Relaxed structures: In0.625Al0.125Ga0.25As0.6875Sb0.3125/In0.4375Al0.5625As on InP(001)

Each layer is strained to the substrate's lattice, and an alloy is one quasirandom cell.

Bulk In0.625Al0.125Ga0.25As0.6875Sb0.3125, strained in its (001) plane (2 Al, 11 As, 4 Ga, 10 In and 5 Sb atoms), relaxed in r2SCAN+rVV10:
32
Lattice="8.3226 0 0 0 8.3226 0 0 0 12.497" pbc="T T T"
In 0.019 0.045 0.84
In 0.024 4.113 0.848
In 4.124 4.179 0.972
In 4.143 8.298 0.957
As 6.292 0.127 2.445
As 6.286 4.042 2.437
As 2.025 0.001 2.542
As 2.016 4.152 2.531
In 6.364 6.242 3.847
Ga 2.036 2.097 3.933
Al 6.283 2.089 3.914
Ga 1.944 6.219 3.876
As 4.172 2.12 5.203
Sb 4.065 6.229 5.342
As 8.312 2.102 5.398
As 0.087 6.219 5.476
Al 0.033 0.008 6.768
In 4.091 0.154 6.893
Ga 8.313 4.153 6.884
In 4.237 4.036 6.985
As 6.395 4.174 8.436
Sb 6.344 8.292 8.426
Sb 1.934 0.072 8.58
Sb 1.989 4.089 8.579
In 6.366 2.153 10.082
Ga 1.928 2.081 10.199
In 6.268 6.156 10.184
In 2.094 6.242 10.314
As 0.061 2.089 11.72
Sb 4.077 2.09 11.659
As 4.213 6.225 11.844
As 8.303 6.231 11.837

A superlattice of the two layers (17 Al, 42 As, 6 Ga, 25 In and 6 Sb atoms), relaxed in r2SCAN:
96
Lattice="8.3226 0 0 0 8.3226 0 0 0 36.1445" pbc="T T T"
In 0.01 0.026 0.82
In 8.315 4.141 0.792
In 4.147 4.166 0.944
In 4.14 8.319 0.969
As 6.296 0.108 2.45
As 6.291 4.067 2.438
As 2.012 0.014 2.53
As 2.007 4.145 2.475
Ga 1.946 6.212 3.848
Ga 2.026 2.109 3.92
Al 6.288 2.092 3.898
In 6.356 6.246 3.877
As 4.172 2.124 5.197
As 8.309 2.105 5.398
Sb 4.047 6.229 5.356
As 0.1 6.219 5.476
Al 0.038 0.009 6.774
In 4.086 0.163 6.908
Ga 8.314 4.154 6.89
In 4.235 4.033 6.999
Sb 6.35 8.294 8.442
As 6.4 4.176 8.452
Sb 1.926 0.074 8.604
Sb 1.981 4.086 8.599
In 6.385 2.157 10.109
Ga 1.912 2.084 10.23
In 6.288 6.155 10.213
In 2.081 6.239 10.343
Sb 4.078 2.096 11.66
As 0.064 2.099 11.786
As 4.217 6.218 11.85
As 8.307 6.225 11.913
In 0.022 0.052 13.418
In 4.15 8.3 13.442
In 0.04 4.11 13.455
In 4.124 4.175 13.481
As 6.249 0.141 14.983
As 6.245 4.019 14.997
As 2.082 0.006 15.075
As 2.079 4.154 15.122
In 6.305 6.246 16.364
Ga 2.034 6.253 16.447
Ga 2.121 2.069 16.513
Al 6.207 2.075 16.501
As 8.319 2.071 17.811
As 0.076 6.246 17.888
As 4.171 2.065 17.992
Sb 4.111 6.253 18.033
In 8.321 0.018 19.44
In 0 4.138 19.424
Al 4.166 0.097 19.532
Al 4.165 4.057 19.48
As 6.148 4.132 20.946
As 2.178 4.208 20.905
As 2.16 8.27 20.947
As 6.168 0.025 20.992
Al 2.129 6.221 22.324
Al 6.197 6.221 22.314
In 2.11 2.096 22.45
Al 6.213 2.098 22.375
As 8.318 6.139 23.631
As 8.195 2.176 23.817
As 4.168 6.238 23.762
As 4.294 2.079 23.916
Al 4.194 4.199 25.198
Al 8.282 4.209 25.194
Al 4.197 8.282 25.2
In 8.278 8.269 25.206
As 2.087 4.168 26.497
As 6.225 4.281 26.619
As 2.189 8.32 26.593
As 6.121 8.21 26.716
In 2.142 2.109 28.141
In 6.186 2.107 28.141
In 2.139 6.217 28.145
Al 6.19 6.22 28.144
As 8.214 6.236 29.507
As 0.001 2.085 29.631
As 4.28 6.219 29.711
As 4.165 2.097 29.835
In 8.272 4.204 31.15
Al 4.194 8.28 31.124
In 8.274 8.279 31.135
Al 4.194 4.2 31.16
As 2.181 8.188 32.531
As 2.175 4.297 32.551
As 6.127 4.171 32.697
As 6.121 8.311 32.672
In 2.137 2.076 33.952
Al 6.178 2.073 34.036
Al 2.118 6.248 34.044
Al 6.192 6.249 34.069
As 8.246 2.071 35.347
As 0.002 6.254 35.359
As 4.228 2.074 35.522
As 4.146 6.25 35.482
